Relaxed surfaces of Ba6CeO8 (Fm-3m)

Miller indices refer to the conventional cell with roughly a = 10.9 Å. A slab's termination, or an adsorbate's site, needn't be the most stable one. Unless it was free, the lattice is the bulk crystal's, which may come from another functional.

A (100) slab (12 Ba, 2 Ce and 16 O atoms), relaxed in r2SCAN with the first 15 atoms held:
30
Lattice="7.7201 0 0 0 7.7201 0 0 0 24.4334" pbc="T T F"
O 0 0 10.184
O 3.86 0 10.629
Ba 1.93 1.93 10.629
Ba 5.79 1.93 10.629
O 0 3.86 10.629
Ba 1.93 5.79 10.629
Ba 5.79 5.79 10.629
O 3.86 3.86 11.075
Ba 3.86 0 13.359
O 2.245 2.245 13.359
O 5.475 2.245 13.359
Ba 0 3.86 13.359
Ce 3.86 3.86 13.359
O 2.245 5.475 13.359
O 5.475 5.475 13.359
Ba 3.86 0 7.852
Ba 0 3.86 7.852
Ce 0 0 8.014
O 1.57 1.57 8.026
O 6.15 1.57 8.026
O 1.57 6.15 8.026
O 6.15 6.15 8.026
O 3.86 3.86 15.652
O 3.86 0 15.931
O 0 3.86 15.931
Ba 1.881 1.881 15.991
Ba 5.839 1.881 15.991
Ba 1.881 5.839 15.991
Ba 5.839 5.839 15.991
O 0 0 16.143

A (111) slab (24 Ba, 4 Ce and 32 O atoms), relaxed in r2SCAN:
60
Lattice="7.7201 0 0 0 13.3716 0 0 0 28.4068" pbc="T T F"
Ba 1.865 1.378 8.142
Ba 7.647 11.211 8.129
Ba 2.202 7.736 8.229
O 0.387 9.144 9.276
O 1.558 12.566 9.398
O 3.57 2.068 9.567
O 0.176 1.938 9.755
O 2.088 5.976 9.821
O 6.211 12.172 9.759
O 3.698 8.642 9.869
O 5.516 5.754 10.087
Ba 5.736 3.288 10.556
Ba 3.954 13.278 10.897
Ce 0.019 0.014 11.05
Ba 5.745 9.889 11.037
Ba 1.973 3.444 11.135
Ce 3.865 6.67 11.149
Ba 7.62 6.697 11.091
Ba 1.903 9.964 11.29
O 6.103 0.896 12.225
O 1.631 0.842 12.332
O 3.741 4.855 12.435
O 0.036 11.56 12.388
O 2.25 7.685 12.5
O 5.427 7.672 12.477
O 7.676 4.485 12.577
O 3.954 11.11 12.609
Ba 7.699 2.282 14.073
Ba 5.687 5.417 14.131
Ba 5.859 12.171 14.176
Ba 1.999 12.344 14.231
Ba 1.827 5.726 14.276
Ba 3.839 8.861 14.334
O 0.093 0.033 15.797
O 3.816 6.658 15.83
O 1.567 3.471 15.929
O 6.11 3.458 15.907
O 7.601 6.288 15.971
O 3.897 12.954 16.019
O 5.491 10.301 16.075
O 2.243 10.247 16.182
Ba 5.763 1.179 17.117
Ba 3.76 4.446 17.316
Ce 0.005 4.473 17.258
Ba 5.833 7.699 17.272
Ba 1.885 1.254 17.37
Ce 3.879 11.129 17.357
Ba 0.094 11.237 17.51
Ba 1.876 7.855 17.851
O 1.656 5.389 18.32
O 7.558 2.501 18.538
O 5.948 5.167 18.586
O 2.351 12.342 18.647
O 4.036 9.205 18.652
O 7.43 9.075 18.84
O 5.418 11.949 19.009
O 4.247 1.999 19.131
Ba 6.062 3.407 20.177
Ba 5.725 9.765 20.265
Ba 3.787 13.303 20.278

A (210) slab (30 Ba, 5 Ce and 40 O atoms), relaxed in r2SCAN with the first 29 atoms held:
75
Lattice="10.9178 0 0 -5.4589 12.2065 0 0 0 27.383" pbc="T T F"
Ba 2.729 3.662 11.761
Ba 8.188 3.662 11.761
O -2.284 9.765 11.761
Ce 0 9.765 11.761
O 2.284 9.765 11.761
O 0 3.463 12.159
O 0 11.808 12.783
Ba 2.729 0 12.982
Ba 8.188 0 12.982
O -2.729 6.103 12.982
Ba 0 6.103 12.982
O 2.729 6.103 12.982
Ba 5.459 6.103 12.982
O 0 0.398 13.181
O 0 8.744 13.804
Ce 0 2.441 14.202
O 2.284 2.441 14.202
O 8.633 2.441 14.202
Ba -2.729 8.545 14.202
Ba 2.729 8.545 14.202
O 5.459 8.346 14.6
O 0 4.485 15.224
Ba 2.729 4.883 15.423
Ba 8.188 4.883 15.423
O -2.729 10.986 15.423
Ba 0 10.986 15.423
O 2.729 10.986 15.423
Ba 5.459 10.986 15.423
O 5.459 5.281 15.622
Ba 2.428 2.825 8.124
Ba 8.49 2.825 8.124
Ba 5.459 8.654 8.076
Ba 0 8.721 8.191
O -2.69 8.75 8.327
O 2.69 8.75 8.327
O 0 2.554 8.386
O 5.459 2.902 8.352
O 5.459 10.776 9.197
O 3.218 4.796 9.419
Ce 5.459 4.76 9.378
O 7.7 4.796 9.419
Ba -2.898 10.915 9.487
Ba 2.898 10.915 9.487
O 0 10.757 9.673
O 5.459 6.89 10.061
Ba 5.459 1.183 10.348
O 2.733 1.376 10.318
O 8.184 1.376 10.318
Ba -2.694 7.229 10.352
Ba 2.694 7.229 10.352
Ba 0 1.173 10.476
O 0 7.776 10.611
O 5.459 3.875 11.377
O 0 1.37 16.257
Ba 2.707 1.316 16.736
Ba 8.211 1.316 16.736
Ce 5.459 7.352 16.714
O -3.134 7.375 16.753
O 3.134 7.375 16.753
O 5.459 1.06 17.103
O 5.459 9.452 17.517
Ba 5.459 3.812 17.802
O 2.717 3.87 17.792
O 8.201 3.87 17.792
Ba 0 3.541 17.91
Ba -2.827 9.818 17.852
Ba 2.827 9.818 17.852
O 0 10.206 17.939
O 5.459 6.167 18.565
Ba -2.47 6.097 18.927
Ba 2.47 6.097 18.927
O -2.087 12.083 18.852
Ce 0 12.064 18.905
O 2.087 12.083 18.852
O 0 5.706 19.02

A (311) slab (48 Ba, 8 Ce and 64 O atoms), relaxed in r2SCAN with the first 46 atoms held:
120
Lattice="13.3716 0 0 4.4572 14.7828 0 0 0 28.9674" pbc="T T F"
O 7.049 4.251 12.149
O 7.982 7.344 12.149
O 9.278 11.642 12.149
O 10.21 14.735 12.149
Ba 1.114 1.68 12.838
Ba 7.8 1.68 12.838
Ba 2.229 5.376 12.838
Ce 8.914 5.376 12.838
Ba 3.343 9.071 12.838
Ba 10.029 9.071 12.838
Ba 4.457 12.767 12.838
Ce 11.143 12.767 12.838
O 9.847 3.407 13.527
O 10.78 6.5 13.527
O 12.076 10.799 13.527
O 13.008 13.892 13.527
O 4.457 6.719 13.661
O 6.686 14.111 13.661
O 3.161 3.079 14.063
O 5.39 10.47 14.063
Ba 4.457 0.672 14.484
Ba 5.571 4.368 14.484
Ba 12.257 4.368 14.484
Ba 6.686 8.063 14.484
Ba 7.8 11.759 14.484
Ba 14.486 11.759 14.484
O 7.982 5.657 14.904
O 10.21 13.048 14.904
O 6.686 2.016 15.307
O 8.914 9.407 15.307
O 13.735 2.235 15.441
O 14.668 5.328 15.441
O 15.964 9.626 15.441
O 16.896 12.719 15.441
Ce 2.229 3.36 16.13
Ba 8.914 3.36 16.13
Ba 3.343 7.055 16.13
Ba 10.029 7.055 16.13
Ce 4.457 10.751 16.13
Ba 11.143 10.751 16.13
Ba 5.571 14.447 16.13
Ba 12.257 14.447 16.13
O 3.161 1.391 16.818
O 4.094 4.484 16.818
O 5.39 8.783 16.818
O 6.322 11.876 16.818
Ba 12.608 8.36 7.98
Ba 3.748 0.976 8.085
Ba 5.995 8.474 8.108
O 8.058 9.407 8.65
O 5.769 1.972 8.676
O 6.797 6.358 8.915
O 13.731 6.423 8.937
O 14.648 9.297 8.91
O 9.078 13.65 8.902
O 12.678 2.046 9.121
O 16.054 13.569 9.157
Ba 7.388 3.608 9.508
Ba 1.13 3.705 9.526
Ba 9.602 11.161 9.532
Ba 16.753 11.227 9.54
Ba 11.36 14.65 9.533
Ce 13.287 0.056 9.638
Ba 9.015 7.271 9.64
Ce 15.604 7.425 9.686
O 1.971 1.135 10.045
O 11.342 8.753 10.05
O 4.147 8.501 10.077
O 3.035 5.555 10.344
O 5.284 12.934 10.349
O 8.753 1.505 10.487
O 9.97 5.138 10.832
O 12.113 12.419 10.804
Ba 11 2.721 10.98
Ba 5.545 6.286 11.139
Ba 7.758 13.792 11.148
Ba 13.33 10.183 11.189
Ba 14.492 13.914 11.159
Ba 12.285 6.386 11.281
O 12.46 0.335 11.654
O 14.73 7.723 11.65
O 13.456 4.086 11.92
O 15.646 11.402 11.923
O 11.106 4.797 17.05
O 13.316 12.1 17.045
O 9.857 1.121 17.316
O 12.051 8.531 17.315
Ba 13.357 6.063 17.686
Ba 5.605 2.238 17.845
Ba 7.78 9.77 17.803
Ba 14.576 9.808 17.786
Ba 15.662 13.558 17.798
Ba 12.402 2.296 17.993
O 1.214 3.744 18.138
O 3.46 11.006 18.16
O 0.211 0.029 18.476
O 7.209 0.24 18.623
O 9.446 7.668 18.617
O 7.896 3.369 18.921
O 15.453 7.525 18.927
O 10.152 10.726 18.907
Ce 9.022 1.342 19.334
Ba 3.213 4.984 19.315
Ce 11.15 8.763 19.278
Ba 2.556 1.056 19.437
Ba 10.033 5.058 19.434
Ba 12.292 12.567 19.437
Ba 4.841 8.535 19.458
Ba 5.29 12.454 19.456
O 14.183 14.136 19.814
O 10.625 2.667 19.85
O 12.154 6.883 20.025
O 4.499 2.979 20.061
O 12.987 9.786 20.058
O 6.679 10.354 20.061
O 5.181 6.243 20.32
O 7.42 13.555 20.293
Ba 6.366 4.273 20.87
Ba 8.552 11.645 20.887
Ba 14.16 7.872 20.99
